Relaxed structures: Fm-3m LiF(100) on Fd-3m CoCr2O4(100)

4 cells of LiF(100) on 1 of CoCr2O4(100), with [01-1] along [011]; the film is strained by +4.7% and +4.7% in the plane and −2.6% along its normal. The learned potential PET-MAD placed the film on the substrate, for up to three pairs of terminations. DFT then relaxed up to 6 Å on each side of the interface, with the rest of the substrate held and the rest of the film rigid, and the same atoms of each slab alone.

The interface (9 Co, 18 Cr, 36 F, 36 Li and 36 O atoms), relaxed in r2SCAN+rVV10:
135
Lattice="5.8707 0 0 0 5.8707 0 0 0 50.4" pbc="T T F"
O 1.274 0.943 6.911
O 4.358 5.596 6.888
Cr 2.889 0.494 7.254
Co 5.846 0.055 7.946
O 2.992 1.593 9.001
O 2.875 4.175 9.052
Cr 1.483 2.883 9.198
O 0.007 4.242 9.179
O 5.824 1.663 9.26
Cr 4.352 2.994 9.252
Co 2.94 5.802 10.185
Cr 5.854 1.473 11.238
O 1.328 2.924 11.161
O 4.535 2.963 11.185
Cr 0.02 4.411 11.22
O 1.333 0.003 11.317
O 4.54 5.866 11.32
Co 2.923 2.937 12.296
O 0 1.339 13.222
O 0 4.532 13.222
Cr 1.468 0 13.313
Cr 4.403 0 13.313
O 2.935 1.339 13.403
O 2.935 4.532 13.403
Co 0 2.935 14.35
O 1.596 0 15.297
O 4.275 0 15.297
Cr 2.935 1.468 15.388
Cr 2.935 4.403 15.388
O 1.596 2.935 15.479
O 4.275 2.935 15.479
Co 0 0 16.426
O 2.935 1.596 17.373
O 2.935 4.275 17.373
Cr 1.468 2.935 17.464
Cr 4.403 2.935 17.464
O 0 1.596 17.555
O 0 4.275 17.555
Co 2.935 0 18.502
O 1.339 2.935 19.449
O 4.532 2.935 19.449
Cr 0 1.468 19.539
Cr 0 4.403 19.539
O 1.339 0 19.63
O 4.532 0 19.63
Co 2.935 2.936 20.573
O 0.009 1.34 21.519
O 0.01 4.532 21.519
Cr 1.467 0.001 21.615
Cr 4.421 0 21.62
O 2.949 1.333 21.7
O 2.948 4.54 21.7
Co 0.06 2.936 22.705
O 1.63 0.002 23.599
O 4.261 0.001 23.568
Cr 2.939 1.504 23.633
Cr 2.939 4.369 23.634
O 1.696 2.936 23.681
O 4.3 2.937 23.827
Co 0.008 0 24.71
Cr 4.81 2.942 25.733
O 5.639 1.432 25.869
O 5.66 4.44 25.872
F 4.353 2.943 27.707
Li 0.079 1.315 27.832
Li 0.142 4.502 27.833
F 1.528 0.005 27.979
F 4.329 0.013 28.02
Li 2.892 1.422 28.042
F 1.552 2.95 27.958
Li 2.918 4.477 28.043
Li 1.468 0.005 29.913
Li 4.436 0.004 29.89
F 0.004 1.485 29.86
F 2.96 1.5 29.92
Li 1.46 2.939 29.865
Li 4.441 2.94 29.907
F 0.007 4.392 29.86
F 2.967 4.385 29.92
F 1.476 0.004 31.828
F 4.426 0.005 31.832
Li 0.014 1.476 31.83
Li 2.951 1.48 31.836
F 1.473 2.94 31.832
F 4.429 2.94 31.838
Li 0.015 4.402 31.83
Li 2.952 4.401 31.836
Li 1.483 0.004 33.77
Li 4.418 0.004 33.77
F 0.015 1.472 33.77
F 2.951 1.472 33.77
Li 1.483 2.94 33.77
Li 4.418 2.94 33.77
F 0.015 4.407 33.77
F 2.951 4.407 33.77
F 1.483 0.004 35.702
F 4.418 0.004 35.702
Li 0.015 1.472 35.702
Li 2.951 1.472 35.702
F 1.483 2.94 35.702
F 4.418 2.94 35.702
Li 0.015 4.407 35.702
Li 2.951 4.407 35.702
Li 1.483 0.004 37.633
Li 4.418 0.004 37.633
F 0.015 1.472 37.633
F 2.951 1.472 37.633
Li 1.483 2.94 37.633
Li 4.418 2.94 37.633
F 0.015 4.407 37.633
F 2.951 4.407 37.633
F 1.483 0.004 39.565
F 4.418 0.004 39.565
Li 0.015 1.472 39.565
Li 2.951 1.472 39.565
F 1.483 2.94 39.565
F 4.418 2.94 39.565
Li 0.015 4.407 39.565
Li 2.951 4.407 39.565
Li 1.495 0.011 41.513
Li 4.43 0.011 41.513
F 0.015 1.469 41.501
F 2.95 1.469 41.501
Li 1.495 2.947 41.513
Li 4.43 2.947 41.513
F 0.015 4.405 41.501
F 2.95 4.405 41.501
Li 0.017 1.472 43.402
Li 2.952 1.472 43.402
Li 0.017 4.407 43.402
Li 2.952 4.407 43.402
F 1.487 0.003 43.479
F 4.422 0.003 43.479
F 1.487 2.938 43.479
F 4.422 2.938 43.479

The strained slab of Fm-3m LiF(100) alone (36 F and 36 Li atoms), relaxed in r2SCAN+rVV10:
72
Lattice="5.8707 0 0 0 5.8707 0 0 0 28.8" pbc="T T F"
F 1.49 0.004 6.636
F 4.424 0 6.636
F 1.493 2.939 6.637
F 4.429 2.935 6.637
Li 0.018 1.468 6.696
Li 2.953 1.475 6.696
Li 0.014 4.401 6.696
Li 2.95 4.415 6.696
Li 1.482 0.003 8.586
Li 4.419 0.001 8.587
F 0.023 1.47 8.599
F 2.959 1.471 8.599
Li 1.485 2.939 8.586
Li 4.419 2.935 8.585
F 0.024 4.406 8.599
F 2.959 4.407 8.599
F 1.49 0.004 10.533
F 4.426 0.004 10.533
Li 0.015 1.47 10.534
Li 2.952 1.47 10.534
F 1.49 2.939 10.533
F 4.426 2.939 10.533
Li 0.016 4.405 10.534
Li 2.951 4.406 10.534
Li 1.488 0.004 12.471
Li 4.423 0.004 12.471
F 0.02 1.472 12.471
F 2.956 1.472 12.471
Li 1.488 2.94 12.471
Li 4.423 2.94 12.471
F 0.02 4.407 12.471
F 2.956 4.407 12.471
F 1.488 0.004 14.403
F 4.423 0.004 14.403
Li 0.02 1.472 14.403
Li 2.956 1.472 14.403
F 1.488 2.94 14.403
F 4.423 2.94 14.403
Li 0.02 4.407 14.403
Li 2.956 4.407 14.403
Li 1.488 0.004 16.335
Li 4.423 0.004 16.335
F 0.02 1.472 16.335
F 2.956 1.472 16.335
Li 1.488 2.94 16.335
Li 4.423 2.94 16.335
F 0.02 4.407 16.335
F 2.956 4.407 16.335
F 1.488 0.004 18.267
F 4.423 0.004 18.267
Li 0.02 1.472 18.267
Li 2.956 1.472 18.267
F 1.488 2.94 18.267
F 4.423 2.94 18.267
Li 0.02 4.407 18.267
Li 2.956 4.407 18.267
Li 1.5 0.011 20.214
Li 4.435 0.011 20.214
F 0.02 1.469 20.203
F 2.955 1.469 20.203
Li 1.5 2.947 20.214
Li 4.435 2.947 20.214
F 0.02 4.405 20.203
F 2.955 4.405 20.203
Li 0.022 1.472 22.104
Li 2.958 1.472 22.104
Li 0.022 4.407 22.104
Li 2.958 4.407 22.104
F 1.492 0.003 22.18
F 4.427 0.003 22.18
F 1.492 2.938 22.18
F 4.427 2.938 22.18

The interface (9 Co, 18 Cr, 36 F, 36 Li and 36 O atoms), relaxed in r2SCAN+rVV10:
135
Lattice="5.8707 0 0 0 5.8707 0 0 0 50.4" pbc="T T F"
O 4.264 0.396 6.795
O 1.461 2.316 7.182
Cr 2.861 1.28 7.265
Co 5.339 0.039 8.265
Cr 1.395 2.934 8.986
O 2.88 4.177 9.116
O 2.974 1.539 9.199
O 5.774 4.269 9.209
O 5.75 1.637 9.346
Cr 4.267 2.959 9.434
Co 2.92 5.746 10.274
O 1.301 2.946 11.154
Cr 0.012 1.48 11.309
O 4.528 2.964 11.313
Cr 0.025 4.402 11.311
O 1.327 5.868 11.397
O 4.547 5.855 11.396
Co 2.854 2.935 12.348
O 0 1.339 13.296
O 0 4.532 13.296
Cr 1.468 0 13.387
Cr 4.403 0 13.387
O 2.935 1.339 13.478
O 2.935 4.532 13.478
Co 0 2.935 14.425
O 1.596 0 15.372
O 4.275 0 15.372
Cr 2.935 1.468 15.462
Cr 2.935 4.403 15.462
O 1.596 2.935 15.553
O 4.275 2.935 15.553
Co 0 0 16.5
O 2.935 1.596 17.447
O 2.935 4.275 17.447
Cr 1.468 2.935 17.538
Cr 4.403 2.935 17.538
O 0 1.596 17.629
O 0 4.275 17.629
Co 2.935 0 18.576
O 1.339 2.935 19.523
O 4.532 2.935 19.523
Cr 0 1.468 19.614
Cr 0 4.403 19.614
O 1.339 0 19.704
O 4.532 0 19.704
Co 2.935 2.896 20.658
O 0.006 1.332 21.591
O 0.004 4.534 21.595
Cr 1.472 0.005 21.681
Cr 4.407 0.011 21.687
O 2.933 1.317 21.801
O 2.945 4.532 21.76
Co 0.058 2.916 22.764
O 4.27 5.839 23.647
Cr 2.931 4.322 23.656
O 1.615 5.826 23.689
O 1.678 2.924 23.761
Cr 2.923 1.459 23.868
O 4.29 2.909 23.852
Co 0.006 5.37 24.579
O 3.22 1.562 25.727
Cr 4.605 2.704 25.795
O 5.46 4.282 25.939
Li 2.867 1.278 27.749
F 4.622 2.589 27.773
Li 0.115 4.301 27.874
F 1.618 2.862 27.985
F 1.479 5.751 28.001
Li 0.015 1.118 28.119
Li 2.863 4.405 28.087
F 4.386 5.689 28.071
F 2.989 1.333 29.936
Li 1.538 2.779 29.9
F 0.036 4.219 29.911
F 0.049 1.313 29.96
Li 4.457 2.757 29.955
F 2.997 4.237 29.954
Li 1.519 5.744 29.966
Li 4.414 5.7 29.95
Li 0.051 1.313 31.892
Li 2.985 1.32 31.877
F 1.518 2.78 31.881
F 4.456 2.775 31.886
Li 0.052 4.236 31.867
Li 2.983 4.238 31.891
F 1.517 5.711 31.879
F 4.452 5.71 31.884
F 0.05 1.309 33.819
F 2.986 1.309 33.819
Li 1.518 2.777 33.819
Li 4.453 2.777 33.819
F 0.05 4.245 33.819
F 2.986 4.245 33.819
Li 1.518 5.712 33.819
Li 4.453 5.712 33.819
Li 0.05 1.309 35.751
Li 2.986 1.309 35.751
F 1.518 2.777 35.751
F 4.453 2.777 35.751
Li 0.05 4.245 35.751
Li 2.986 4.245 35.751
F 1.518 5.712 35.751
F 4.453 5.712 35.751
F 0.05 1.309 37.683
F 2.986 1.309 37.683
Li 1.518 2.777 37.683
Li 4.453 2.777 37.683
F 0.05 4.245 37.683
F 2.986 4.245 37.683
Li 1.518 5.712 37.683
Li 4.453 5.712 37.683
Li 0.05 1.309 39.615
Li 2.986 1.309 39.615
F 1.518 2.777 39.615
F 4.453 2.777 39.615
Li 0.05 4.245 39.615
Li 2.986 4.245 39.615
F 1.518 5.712 39.615
F 4.453 5.712 39.615
F 0.05 1.306 41.551
F 2.985 1.306 41.551
Li 1.529 2.784 41.563
Li 4.465 2.784 41.563
F 0.05 4.242 41.551
F 2.985 4.242 41.551
Li 1.529 5.719 41.563
Li 4.465 5.719 41.563
Li 0.052 1.309 43.452
Li 2.987 1.309 43.452
F 1.522 2.775 43.528
F 4.457 2.775 43.528
Li 0.052 4.244 43.452
Li 2.987 4.244 43.452
F 1.522 5.71 43.528
F 4.457 5.71 43.528
